Relaxed structures from a DFT study of an adlayer of atomic O on Mo/Si-terminated tetragonal MoSi2(110)

They can include metastable forms and reference structures, such as a clean host or a free molecule. Learned potentials proposed many of the starting structures, and made any amorphous part.

A slab (Mo28OSi56), relaxed in rev-vdW-DF2 with the first 42 atoms held:
85
Lattice="12.0174 0 0 -6.0044 10.4182 0 0 0 22.5" pbc="T T F"
Si 10.746 0.245 6
Mo 8.155 0.744 6
Si 5.564 1.243 6
Si 3.021 1.733 6
Mo 0.43 2.232 6
Si 9.857 2.732 6
Si 7.314 3.222 6
Mo 4.723 3.721 6
Si 2.132 4.22 6
Si -0.411 4.71 6
Mo -3.002 5.209 6
Si 6.424 5.708 6
Si 3.881 6.198 6
Mo 1.29 6.697 6
Si -1.301 7.197 6
Si -3.844 7.686 6
Mo 5.583 8.186 6
Si 2.992 8.685 6
Si 0.449 9.175 6
Mo -2.142 9.674 6
Si -4.733 10.173 6
Mo 0 0 8.274
Si 9.426 0.499 8.274
Si 6.884 0.989 8.274
Mo 4.293 1.488 8.274
Si 1.702 1.988 8.274
Si -0.841 2.477 8.274
Mo 8.585 2.977 8.274
Si 5.994 3.476 8.274
Si 3.451 3.966 8.274
Mo 0.86 4.465 8.274
Si -1.731 4.964 8.274
Si 7.744 5.454 8.274
Mo 5.153 5.953 8.274
Si 2.562 6.452 8.274
Si 0.019 6.942 8.274
Mo -2.572 7.441 8.274
Si 6.854 7.941 8.274
Si 4.312 8.431 8.274
Mo 1.721 8.93 8.274
Si -0.871 9.429 8.274
Si -3.413 9.919 8.274
Mo 8.154 0.743 10.531
Mo 0.435 2.229 10.526
Mo 4.726 3.743 10.493
Mo 9.016 5.197 10.506
Mo 1.285 6.698 10.519
Mo 5.583 8.184 10.528
Si 0.453 9.179 10.55
Si 10.748 0.24 10.59
Si 5.567 1.265 10.572
Si 3.027 1.755 10.57
Si 9.861 2.724 10.57
Si 7.314 3.225 10.558
Si 2.135 4.226 10.559
Si -0.409 4.703 10.563
Si 6.425 5.71 10.559
Si 3.877 6.206 10.566
Si -1.304 7.184 10.567
Si -3.845 7.676 10.568
Si 2.985 8.685 10.584
Mo -2.14 9.684 10.567
Si -4.738 10.179 10.553
Mo 4.301 1.536 12.73
Mo 8.583 2.97 12.709
Mo 0.872 4.462 12.713
Mo 5.145 5.943 12.713
Mo -2.588 7.352 12.709
Mo 1.682 8.925 12.733
Mo -5.975 10.399 12.74
Si 6.898 0.988 12.845
Si 1.685 1.984 12.836
Si -0.797 2.46 12.843
Si 5.971 3.476 12.784
Si 3.477 3.963 12.784
Si -1.743 4.927 12.799
Si 7.747 5.423 12.797
Si 2.523 6.46 12.828
Si 0.023 6.909 12.832
Si 6.838 7.904 12.84
Si 4.336 8.422 12.844
Si -0.854 9.377 12.827
Si -3.447 9.876 12.826
Si 9.379 0.487 12.862
O -2.055 10.121 13.973

A slab (Mo28OSi56), relaxed in rev-vdW-DF2 with the first 42 atoms held:
85
Lattice="12.0174 0 0 -6.0044 10.4182 0 0 0 22.5" pbc="T T F"
Si 10.746 0.245 6
Mo 8.155 0.744 6
Si 5.564 1.243 6
Si 3.021 1.733 6
Mo 0.43 2.232 6
Si 9.857 2.732 6
Si 7.314 3.222 6
Mo 4.723 3.721 6
Si 2.132 4.22 6
Si -0.411 4.71 6
Mo -3.002 5.209 6
Si 6.424 5.708 6
Si 3.881 6.198 6
Mo 1.29 6.697 6
Si -1.301 7.197 6
Si -3.844 7.686 6
Mo 5.583 8.186 6
Si 2.992 8.685 6
Si 0.449 9.175 6
Mo -2.142 9.674 6
Si -4.733 10.173 6
Mo 0 0 8.274
Si 9.426 0.499 8.274
Si 6.884 0.989 8.274
Mo 4.293 1.488 8.274
Si 1.702 1.988 8.274
Si -0.841 2.477 8.274
Mo 8.585 2.977 8.274
Si 5.994 3.476 8.274
Si 3.451 3.966 8.274
Mo 0.86 4.465 8.274
Si -1.731 4.964 8.274
Si 7.744 5.454 8.274
Mo 5.153 5.953 8.274
Si 2.562 6.452 8.274
Si 0.019 6.942 8.274
Mo -2.572 7.441 8.274
Si 6.854 7.941 8.274
Si 4.312 8.431 8.274
Mo 1.721 8.93 8.274
Si -0.871 9.429 8.274
Si -3.413 9.919 8.274
Mo 8.159 0.767 10.493
Mo 0.431 2.22 10.506
Mo 4.717 3.721 10.519
Mo -3.002 5.207 10.528
Si 3.885 6.202 10.55
Mo 5.582 8.184 10.531
Mo -2.137 9.67 10.526
Si 10.746 0.247 10.558
Si 5.568 1.248 10.559
Si 3.023 1.726 10.563
Si 9.857 2.733 10.559
Si 7.309 3.229 10.566
Si 2.129 4.207 10.566
Si -0.413 4.699 10.567
Si 6.417 5.708 10.583
Mo 1.292 6.707 10.566
Si -1.305 7.202 10.553
Si -3.841 7.68 10.59
Si 2.995 8.707 10.572
Si 0.455 9.196 10.57
Si -4.728 10.165 10.57
Mo 4.305 1.484 12.713
Mo 8.577 2.966 12.713
Mo 0.844 4.375 12.708
Mo 5.113 5.947 12.732
Mo -2.542 7.422 12.74
Mo 1.729 8.977 12.731
Mo 6.01 10.41 12.71
Si 9.403 0.499 12.784
Si 6.909 0.986 12.784
Si 1.688 1.95 12.8
Si -0.837 2.445 12.798
Si 5.956 3.483 12.828
Si 3.455 3.93 12.832
Si -1.747 4.926 12.839
Si 7.767 5.445 12.843
Si 2.576 6.398 12.829
Si -0.015 6.895 12.829
Si 4.326 8.428 12.844
Si -0.888 9.424 12.837
Si -3.369 9.901 12.843
Si 6.806 7.928 12.862
O 1.379 7.152 13.973

A slab (Mo28OSi56), relaxed in rev-vdW-DF2 with the first 42 atoms held:
85
Lattice="12.0174 0 0 -6.0044 10.4182 0 0 0 22.5" pbc="T T F"
Si 10.746 0.245 6
Mo 8.155 0.744 6
Si 5.564 1.243 6
Si 3.021 1.733 6
Mo 0.43 2.232 6
Si 9.857 2.732 6
Si 7.314 3.222 6
Mo 4.723 3.721 6
Si 2.132 4.22 6
Si -0.411 4.71 6
Mo -3.002 5.209 6
Si 6.424 5.708 6
Si 3.881 6.198 6
Mo 1.29 6.697 6
Si -1.301 7.197 6
Si -3.844 7.686 6
Mo 5.583 8.186 6
Si 2.992 8.685 6
Si 0.449 9.175 6
Mo -2.142 9.674 6
Si -4.733 10.173 6
Mo 0 0 8.274
Si 9.426 0.499 8.274
Si 6.884 0.989 8.274
Mo 4.293 1.488 8.274
Si 1.702 1.988 8.274
Si -0.841 2.477 8.274
Mo 8.585 2.977 8.274
Si 5.994 3.476 8.274
Si 3.451 3.966 8.274
Mo 0.86 4.465 8.274
Si -1.731 4.964 8.274
Si 7.744 5.454 8.274
Mo 5.153 5.953 8.274
Si 2.562 6.452 8.274
Si 0.019 6.942 8.274
Mo -2.572 7.441 8.274
Si 6.854 7.941 8.274
Si 4.312 8.431 8.274
Mo 1.721 8.93 8.274
Si -0.871 9.429 8.274
Si -3.413 9.919 8.274
Mo 8.154 0.748 10.517
Mo 0.429 2.223 10.514
Mo 4.724 3.73 10.514
Mo -3.001 5.206 10.517
Mo 1.281 6.704 10.546
Mo 5.583 8.186 10.506
Mo -2.132 9.668 10.547
Si 10.748 0.244 10.558
Si 5.564 1.263 10.568
Si 3.019 1.741 10.568
Si 9.856 2.727 10.564
Si 7.314 3.227 10.564
Si 2.134 4.213 10.568
Si -0.411 4.691 10.568
Si 6.423 5.71 10.558
Si 3.876 6.203 10.578
Si -1.308 7.19 10.569
Si -3.85 7.68 10.565
Si 2.999 8.691 10.564
Si 0.457 9.181 10.569
Si -4.727 10.168 10.579
Mo 4.269 1.518 12.725
Mo 8.585 2.977 12.71
Mo 0.884 4.436 12.725
Mo 5.169 5.969 12.711
Mo -2.585 7.407 12.721
Mo 1.735 8.964 12.721
Mo 5.998 10.403 12.711
Si 9.416 0.479 12.809
Si 6.93 1.02 12.849
Si 1.671 1.934 12.832
Si -0.816 2.478 12.825
Si 5.969 3.475 12.825
Si 3.482 4.02 12.831
Si -1.777 4.933 12.849
Si 7.755 5.475 12.809
Si -0.001 6.719 12.773
Si 6.841 7.938 12.804
Si 4.325 8.435 12.804
Si -0.851 9.653 12.773
Si 2.551 6.463 12.893
Si -3.402 9.909 12.893
O -0.422 8.187 13.675

A slab (Mo28OSi56), relaxed in rev-vdW-DF2 with the first 42 atoms held:
85
Lattice="12.0174 0 0 -6.0044 10.4182 0 0 0 22.5" pbc="T T F"
Si 10.746 0.245 6
Mo 8.155 0.744 6
Si 5.564 1.243 6
Si 3.021 1.733 6
Mo 0.43 2.232 6
Si 9.857 2.732 6
Si 7.314 3.222 6
Mo 4.723 3.721 6
Si 2.132 4.22 6
Si -0.411 4.71 6
Mo -3.002 5.209 6
Si 6.424 5.708 6
Si 3.881 6.198 6
Mo 1.29 6.697 6
Si -1.301 7.197 6
Si -3.844 7.686 6
Mo 5.583 8.186 6
Si 2.992 8.685 6
Si 0.449 9.175 6
Mo -2.142 9.674 6
Si -4.733 10.173 6
Mo 0 0 8.274
Si 9.426 0.499 8.274
Si 6.884 0.989 8.274
Mo 4.293 1.488 8.274
Si 1.702 1.988 8.274
Si -0.841 2.477 8.274
Mo 8.585 2.977 8.274
Si 5.994 3.476 8.274
Si 3.451 3.966 8.274
Mo 0.86 4.465 8.274
Si -1.731 4.964 8.274
Si 7.744 5.454 8.274
Mo 5.153 5.953 8.274
Si 2.562 6.452 8.274
Si 0.019 6.942 8.274
Mo -2.572 7.441 8.274
Si 6.854 7.941 8.274
Si 4.312 8.431 8.274
Mo 1.721 8.93 8.274
Si -0.871 9.429 8.274
Si -3.413 9.919 8.274
Mo 0.439 2.243 10.512
Mo 4.726 3.725 10.523
Mo 9.015 5.205 10.513
Mo 1.285 6.697 10.511
Mo 5.582 8.188 10.533
Si 0.433 9.176 10.537
Mo -2.148 9.674 10.5
Si -4.717 10.178 10.545
Si 10.746 0.237 10.586
Mo 8.16 0.733 10.55
Si 5.571 1.243 10.575
Si 3.025 1.734 10.567
Si 9.863 2.724 10.575
Si 7.32 3.218 10.573
Si 2.139 4.224 10.561
Si -0.411 4.707 10.558
Si 6.426 5.707 10.574
Si 3.884 6.205 10.576
Si -1.305 7.189 10.553
Si -3.843 7.686 10.561
Si 2.992 8.676 10.607
Mo 0.066 0.027 12.684
Mo 4.308 1.487 12.719
Mo 8.589 2.961 12.736
Mo 0.868 4.482 12.707
Mo 5.161 5.986 12.733
Mo -2.557 7.422 12.71
Mo 1.645 8.865 12.732
Si 6.895 1.018 12.85
Si 1.704 2.017 12.821
Si -0.77 2.506 12.844
Si 5.98 3.488 12.825
Si 3.481 3.976 12.833
Si -1.743 4.954 12.799
Si 7.782 5.449 12.827
Si 2.558 6.447 12.813
Si 0.015 6.939 12.794
Si 6.895 7.946 12.829
Si -0.884 9.395 12.772
Si -3.352 9.91 12.832
Si 9.546 0.632 12.906
Si 4.478 8.456 13
O 3.263 9.561 13.869

A slab (Mo28O3Si56), relaxed in rev-vdW-DF2 with the first 42 atoms held:
87
Lattice="12.0174 0 0 -6.0044 10.4182 0 0 0 22.5" pbc="T T F"
Si 10.746 0.245 6
Mo 8.155 0.744 6
Si 5.564 1.243 6
Si 3.021 1.733 6
Mo 0.43 2.232 6
Si 9.857 2.732 6
Si 7.314 3.222 6
Mo 4.723 3.721 6
Si 2.132 4.22 6
Si -0.411 4.71 6
Mo -3.002 5.209 6
Si 6.424 5.708 6
Si 3.881 6.198 6
Mo 1.29 6.697 6
Si -1.301 7.197 6
Si -3.844 7.686 6
Mo 5.583 8.186 6
Si 2.992 8.685 6
Si 0.449 9.175 6
Mo -2.142 9.674 6
Si -4.733 10.173 6
Mo 0 0 8.274
Si 9.426 0.499 8.274
Si 6.884 0.989 8.274
Mo 4.293 1.488 8.274
Si 1.702 1.988 8.274
Si -0.841 2.477 8.274
Mo 8.585 2.977 8.274
Si 5.994 3.476 8.274
Si 3.451 3.966 8.274
Mo 0.86 4.465 8.274
Si -1.731 4.964 8.274
Si 7.744 5.454 8.274
Mo 5.153 5.953 8.274
Si 2.562 6.452 8.274
Si 0.019 6.942 8.274
Mo -2.572 7.441 8.274
Si 6.854 7.941 8.274
Si 4.312 8.431 8.274
Mo 1.721 8.93 8.274
Si -0.871 9.429 8.274
Si -3.413 9.919 8.274
Mo 0.427 2.229 10.532
Mo 4.729 3.739 10.507
Si -0.405 4.713 10.535
Mo -2.995 5.234 10.525
Si 6.422 5.721 10.536
Mo 1.286 6.687 10.52
Mo 5.581 8.184 10.533
Si 0.453 9.175 10.544
Mo -2.14 9.707 10.544
Si 10.754 0.239 10.558
Mo 8.158 0.745 10.565
Si 5.564 1.272 10.556
Si 3.025 1.755 10.582
Si 9.864 2.741 10.562
Si 7.317 3.238 10.556
Si 2.131 4.218 10.571
Si 3.881 6.195 10.578
Si -1.294 7.212 10.56
Si -3.845 7.705 10.562
Si 2.984 8.672 10.576
Si -4.742 10.185 10.555
Mo 4.306 1.506 12.74
Mo 8.583 2.941 12.687
Mo 0.835 4.441 12.717
Mo 5.18 5.916 12.726
Mo -2.585 7.398 12.693
Mo 1.674 8.849 12.712
Mo 6.009 10.386 12.743
Si 9.461 0.439 12.833
Si 6.857 0.945 12.848
Si 1.674 1.966 12.85
Si 5.978 3.425 12.811
Si 3.48 3.943 12.803
Si -1.706 4.906 12.78
Si 7.707 5.389 12.782
Si 2.513 6.417 12.829
Si 0.007 6.889 12.841
Si 4.319 8.37 12.841
Si -0.88 9.354 12.802
Si -3.463 9.859 12.811
Si -0.836 2.434 12.857
Si 6.843 7.902 12.851
O 8.282 1.164 13.986
O -2.933 5.568 13.951
O -2.094 10.061 13.973

A slab (Mo28O3Si56), relaxed in rev-vdW-DF2 with the first 42 atoms held:
87
Lattice="12.0174 0 0 -6.0044 10.4182 0 0 0 22.5" pbc="T T F"
Si 10.746 0.245 6
Mo 8.155 0.744 6
Si 5.564 1.243 6
Si 3.021 1.733 6
Mo 0.43 2.232 6
Si 9.857 2.732 6
Si 7.314 3.222 6
Mo 4.723 3.721 6
Si 2.132 4.22 6
Si -0.411 4.71 6
Mo -3.002 5.209 6
Si 6.424 5.708 6
Si 3.881 6.198 6
Mo 1.29 6.697 6
Si -1.301 7.197 6
Si -3.844 7.686 6
Mo 5.583 8.186 6
Si 2.992 8.685 6
Si 0.449 9.175 6
Mo -2.142 9.674 6
Si -4.733 10.173 6
Mo 0 0 8.274
Si 9.426 0.499 8.274
Si 6.884 0.989 8.274
Mo 4.293 1.488 8.274
Si 1.702 1.988 8.274
Si -0.841 2.477 8.274
Mo 8.585 2.977 8.274
Si 5.994 3.476 8.274
Si 3.451 3.966 8.274
Mo 0.86 4.465 8.274
Si -1.731 4.964 8.274
Si 7.744 5.454 8.274
Mo 5.153 5.953 8.274
Si 2.562 6.452 8.274
Si 0.019 6.942 8.274
Mo -2.572 7.441 8.274
Si 6.854 7.941 8.274
Si 4.312 8.431 8.274
Mo 1.721 8.93 8.274
Si -0.871 9.429 8.274
Si -3.413 9.919 8.274
Mo 8.159 0.756 10.519
Si 3.023 1.722 10.536
Mo 0.423 2.208 10.525
Si 9.851 2.73 10.535
Mo 4.717 3.704 10.507
Mo -2.998 5.214 10.532
Mo 5.581 8.154 10.544
Si 2.988 8.686 10.544
Mo -2.139 9.677 10.533
Si 10.74 0.231 10.56
Si 5.565 1.248 10.578
Si 7.314 3.225 10.571
Si 2.128 4.204 10.556
Si -0.418 4.701 10.562
Si 6.421 5.688 10.582
Si 3.882 6.17 10.556
Mo 1.288 6.698 10.565
Si -1.309 7.204 10.558
Si -3.834 7.676 10.556
Si 0.457 9.189 10.577
Si -4.731 10.156 10.563
Mo 0.013 0.047 12.694
Mo 4.266 1.529 12.726
Mo 8.611 3.003 12.716
Mo 0.863 4.503 12.687
Mo 5.142 5.939 12.74
Mo -2.568 7.476 12.743
Mo 1.768 9.013 12.713
Si 9.439 0.555 12.84
Si 6.931 1.027 12.829
Si 1.74 2.056 12.78
Si -0.866 2.539 12.779
Si 5.965 3.502 12.803
Si 3.469 4.02 12.812
Si 2.59 6.499 12.846
Si -0.017 7.003 12.831
Si 6.904 8.005 12.812
Si 4.323 8.509 12.802
Si -0.877 9.492 12.841
Si -1.736 5.009 12.858
Si 7.772 5.478 12.85
Si -3.401 9.96 12.853
O 0.361 1.875 13.95
O 1.165 6.283 13.985
O 5.534 7.8 13.973

A slab (Mo28O3Si56), relaxed in rev-vdW-DF2 with the first 42 atoms held:
87
Lattice="12.0174 0 0 -6.0044 10.4182 0 0 0 22.5" pbc="T T F"
Si 10.746 0.245 6
Mo 8.155 0.744 6
Si 5.564 1.243 6
Si 3.021 1.733 6
Mo 0.43 2.232 6
Si 9.857 2.732 6
Si 7.314 3.222 6
Mo 4.723 3.721 6
Si 2.132 4.22 6
Si -0.411 4.71 6
Mo -3.002 5.209 6
Si 6.424 5.708 6
Si 3.881 6.198 6
Mo 1.29 6.697 6
Si -1.301 7.197 6
Si -3.844 7.686 6
Mo 5.583 8.186 6
Si 2.992 8.685 6
Si 0.449 9.175 6
Mo -2.142 9.674 6
Si -4.733 10.173 6
Mo 0 0 8.274
Si 9.426 0.499 8.274
Si 6.884 0.989 8.274
Mo 4.293 1.488 8.274
Si 1.702 1.988 8.274
Si -0.841 2.477 8.274
Mo 8.585 2.977 8.274
Si 5.994 3.476 8.274
Si 3.451 3.966 8.274
Mo 0.86 4.465 8.274
Si -1.731 4.964 8.274
Si 7.744 5.454 8.274
Mo 5.153 5.953 8.274
Si 2.562 6.452 8.274
Si 0.019 6.942 8.274
Mo -2.572 7.441 8.274
Si 6.854 7.941 8.274
Si 4.312 8.431 8.274
Mo 1.721 8.93 8.274
Si -0.871 9.429 8.274
Si -3.413 9.919 8.274
Mo 8.159 0.717 10.543
Mo 0.435 2.241 10.519
Mo 4.73 3.746 10.503
Si -0.408 4.709 10.539
Mo -3 5.21 10.548
Si 6.421 5.712 10.545
Mo 1.279 6.699 10.522
Mo 5.584 8.184 10.546
Si 0.437 9.183 10.518
Mo -2.142 9.712 10.52
Si -4.723 10.194 10.524
Si 10.749 0.228 10.601
Si 5.576 1.264 10.572
Si 3.026 1.762 10.567
Si 9.864 2.712 10.574
Si 7.323 3.21 10.562
Si 2.134 4.229 10.566
Si 3.884 6.203 10.589
Si -1.303 7.205 10.554
Si -3.842 7.702 10.554
Si 2.989 8.669 10.609
Mo 4.305 1.536 12.721
Mo 8.573 2.877 12.708
Mo 0.838 4.475 12.714
Mo 5.183 5.942 12.743
Mo -2.573 7.4 12.689
Mo 1.624 8.846 12.728
Mo -5.91 10.416 12.703
Si 6.881 0.962 12.849
Si 1.711 2.02 12.83
Si 5.99 3.437 12.787
Si 3.468 3.972 12.799
Si -1.707 4.884 12.809
Si 7.717 5.409 12.806
Si 2.537 6.442 12.829
Si -0.018 6.913 12.826
Si 6.897 7.902 12.849
Si -0.856 9.372 12.762
Si -3.421 9.847 12.796
Si 9.529 0.59 12.891
Si -0.77 2.461 12.867
Si 4.477 8.413 12.995
O 3.296 9.521 13.851
O -2.053 10.089 13.941
O -2.912 5.598 13.965

A slab (Mo28O7Si56), relaxed in rev-vdW-DF2 with the first 42 atoms held:
91
Lattice="12.0174 0 0 -6.0044 10.4182 0 0 0 22.5" pbc="T T F"
Si 10.746 0.245 6
Mo 8.155 0.744 6
Si 5.564 1.243 6
Si 3.021 1.733 6
Mo 0.43 2.232 6
Si 9.857 2.732 6
Si 7.314 3.222 6
Mo 4.723 3.721 6
Si 2.132 4.22 6
Si -0.411 4.71 6
Mo -3.002 5.209 6
Si 6.424 5.708 6
Si 3.881 6.198 6
Mo 1.29 6.697 6
Si -1.301 7.197 6
Si -3.844 7.686 6
Mo 5.583 8.186 6
Si 2.992 8.685 6
Si 0.449 9.175 6
Mo -2.142 9.674 6
Si -4.733 10.173 6
Mo 0 0 8.274
Si 9.426 0.499 8.274
Si 6.884 0.989 8.274
Mo 4.293 1.488 8.274
Si 1.702 1.988 8.274
Si -0.841 2.477 8.274
Mo 8.585 2.977 8.274
Si 5.994 3.476 8.274
Si 3.451 3.966 8.274
Mo 0.86 4.465 8.274
Si -1.731 4.964 8.274
Si 7.744 5.454 8.274
Mo 5.153 5.953 8.274
Si 2.562 6.452 8.274
Si 0.019 6.942 8.274
Mo -2.572 7.441 8.274
Si 6.854 7.941 8.274
Si 4.312 8.431 8.274
Mo 1.721 8.93 8.274
Si -0.871 9.429 8.274
Si -3.413 9.919 8.274
Si 10.722 0.28 10.537
Mo 8.137 0.736 10.49
Si 5.585 1.26 10.523
Mo 0.435 2.245 10.522
Si 7.322 3.226 10.513
Mo 4.722 3.744 10.497
Si 2.129 4.219 10.528
Si -0.395 4.699 10.542
Si 3.869 6.211 10.534
Mo 1.3 6.692 10.483
Si -1.262 7.208 10.522
Si 2.973 8.681 10.536
Si 0.451 9.177 10.536
Si 3.018 1.738 10.555
Si 9.856 2.728 10.557
Mo -2.999 5.223 10.595
Si 6.431 5.713 10.592
Si -3.819 7.706 10.614
Mo -2.154 9.707 10.591
Mo 5.619 8.209 10.652
Si -4.734 10.195 10.659
Mo 4.36 1.518 12.632
Mo 11.842 0.042 12.735
Mo 8.563 2.893 12.686
Si 6.042 3.434 12.732
Mo 0.871 4.411 12.712
Mo 5.047 5.848 12.683
Mo -2.415 7.36 12.684
Mo 1.695 8.852 12.712
Si 9.363 0.453 12.787
Si 6.902 0.931 12.826
Si 1.793 2.092 12.85
Si -0.87 2.478 12.796
Si 3.432 3.963 12.782
Si 2.55 6.363 12.781
Si 0.036 6.875 12.768
Si 4.196 8.471 12.816
Si -0.806 9.4 12.804
Si -1.6 4.91 12.86
Si 7.951 5.274 13.069
Si 6.693 7.965 13.072
Si -3.305 10.075 13.135
O 6.841 6.387 13.768
O -3.889 8.588 13.754
O 1.534 0.706 13.914
O 4.825 3.941 13.963
O -1.836 10.185 14.041
O -2.67 5.683 14.079
O 5.468 8.664 14.065

A slab (Mo28O7Si56), relaxed in rev-vdW-DF2 with the first 42 atoms held:
91
Lattice="12.0174 0 0 -6.0044 10.4182 0 0 0 22.5" pbc="T T F"
Si 10.746 0.245 6
Mo 8.155 0.744 6
Si 5.564 1.243 6
Si 3.021 1.733 6
Mo 0.43 2.232 6
Si 9.857 2.732 6
Si 7.314 3.222 6
Mo 4.723 3.721 6
Si 2.132 4.22 6
Si -0.411 4.71 6
Mo -3.002 5.209 6
Si 6.424 5.708 6
Si 3.881 6.198 6
Mo 1.29 6.697 6
Si -1.301 7.197 6
Si -3.844 7.686 6
Mo 5.583 8.186 6
Si 2.992 8.685 6
Si 0.449 9.175 6
Mo -2.142 9.674 6
Si -4.733 10.173 6
Mo 0 0 8.274
Si 9.426 0.499 8.274
Si 6.884 0.989 8.274
Mo 4.293 1.488 8.274
Si 1.702 1.988 8.274
Si -0.841 2.477 8.274
Mo 8.585 2.977 8.274
Si 5.994 3.476 8.274
Si 3.451 3.966 8.274
Mo 0.86 4.465 8.274
Si -1.731 4.964 8.274
Si 7.744 5.454 8.274
Mo 5.153 5.953 8.274
Si 2.562 6.452 8.274
Si 0.019 6.942 8.274
Mo -2.572 7.441 8.274
Si 6.854 7.941 8.274
Si 4.312 8.431 8.274
Mo 1.721 8.93 8.274
Si -0.871 9.429 8.274
Si -3.413 9.919 8.274
Si 10.724 0.276 10.523
Mo 8.145 0.766 10.477
Si 5.58 1.252 10.526
Mo 0.44 2.231 10.508
Si 7.326 3.234 10.51
Mo 4.729 3.747 10.502
Si 2.127 4.216 10.524
Si -0.398 4.692 10.547
Mo -2.991 5.193 10.507
Si 3.862 6.219 10.542
Mo 1.299 6.711 10.536
Si -1.272 7.184 10.522
Si 3.018 1.73 10.556
Si 9.862 2.731 10.55
Si 6.438 5.708 10.599
Si -3.836 7.665 10.618
Si 2.977 8.709 10.556
Si 0.445 9.196 10.561
Mo -2.155 9.673 10.622
Si -4.732 10.187 10.648
Mo 5.615 8.2 10.672
Mo 4.354 1.527 12.63
Mo 11.835 0.021 12.715
Si 9.369 0.477 12.745
Mo 8.578 2.978 12.703
Si 6.065 3.429 12.732
Mo 0.859 4.354 12.689
Mo 5.05 5.816 12.684
Mo -2.469 7.28 12.681
Mo 1.712 8.937 12.727
Si 6.904 0.955 12.798
Si -0.863 2.47 12.769
Si 3.426 3.945 12.769
Si -1.686 4.89 12.791
Si 0.007 6.859 12.832
Si 1.786 2.073 12.851
Si 7.841 5.398 12.936
Si 2.55 6.344 12.857
Si 4.192 8.354 12.871
Si -0.819 9.357 12.889
Si 6.692 7.912 13.144
Si -3.276 10.082 13.161
O -3.873 8.59 13.747
O 1.51 0.679 13.901
O 6.721 6.393 13.941
O 4.828 3.874 13.956
O 1.345 7.127 14.001
O 5.489 8.744 14.067
O -1.829 10.234 14.084

A slab (Mo28O7Si56), relaxed in rev-vdW-DF2 with the first 42 atoms held:
91
Lattice="12.0174 0 0 -6.0044 10.4182 0 0 0 22.5" pbc="T T F"
Si 10.746 0.245 6
Mo 8.155 0.744 6
Si 5.564 1.243 6
Si 3.021 1.733 6
Mo 0.43 2.232 6
Si 9.857 2.732 6
Si 7.314 3.222 6
Mo 4.723 3.721 6
Si 2.132 4.22 6
Si -0.411 4.71 6
Mo -3.002 5.209 6
Si 6.424 5.708 6
Si 3.881 6.198 6
Mo 1.29 6.697 6
Si -1.301 7.197 6
Si -3.844 7.686 6
Mo 5.583 8.186 6
Si 2.992 8.685 6
Si 0.449 9.175 6
Mo -2.142 9.674 6
Si -4.733 10.173 6
Mo 0 0 8.274
Si 9.426 0.499 8.274
Si 6.884 0.989 8.274
Mo 4.293 1.488 8.274
Si 1.702 1.988 8.274
Si -0.841 2.477 8.274
Mo 8.585 2.977 8.274
Si 5.994 3.476 8.274
Si 3.451 3.966 8.274
Mo 0.86 4.465 8.274
Si -1.731 4.964 8.274
Si 7.744 5.454 8.274
Mo 5.153 5.953 8.274
Si 2.562 6.452 8.274
Si 0.019 6.942 8.274
Mo -2.572 7.441 8.274
Si 6.854 7.941 8.274
Si 4.312 8.431 8.274
Mo 1.721 8.93 8.274
Si -0.871 9.429 8.274
Si -3.413 9.919 8.274
Si 10.722 0.285 10.518
Mo 8.149 0.774 10.51
Si 5.579 1.273 10.526
Mo 0.44 2.226 10.507
Si 9.872 2.746 10.546
Si 7.318 3.245 10.536
Mo 4.724 3.736 10.473
Si 2.136 4.209 10.534
Si -0.402 4.694 10.53
Mo -2.997 5.216 10.488
Si 3.859 6.196 10.535
Mo 1.297 6.705 10.522
Si -1.267 7.187 10.52
Si 3.031 1.736 10.582
Si 6.427 5.689 10.59
Si -3.842 7.663 10.618
Si 2.981 8.695 10.557
Si 0.443 9.194 10.564
Si -4.743 10.185 10.64
Mo 5.604 8.181 10.69
Mo -2.161 9.682 10.656
Mo 11.832 0.001 12.71
Mo 4.399 1.542 12.687
Mo 8.606 3.003 12.678
Si 6.027 3.462 12.737
Mo 0.846 4.346 12.661
Mo 5.042 5.796 12.696
Mo -2.468 7.264 12.679
Mo 1.695 8.858 12.712
Si 9.392 0.426 12.784
Si 6.89 0.907 12.828
Si 1.789 2.079 12.829
Si -0.864 2.443 12.798
Si 3.458 3.912 12.782
Si -1.688 4.872 12.766
Si 2.544 6.311 12.831
Si -0.008 6.804 12.832
Si 7.858 5.371 12.901
Si 4.188 8.364 12.902
Si -0.829 9.302 12.906
Si -3.257 10.045 13.146
Si 6.68 7.947 13.154
O -3.864 8.569 13.761
O 1.543 0.674 13.851
O 6.723 6.389 13.872
O 8.258 1.226 13.957
O 1.359 7.107 13.985
O 5.485 8.732 14.114
O -1.833 10.223 14.091
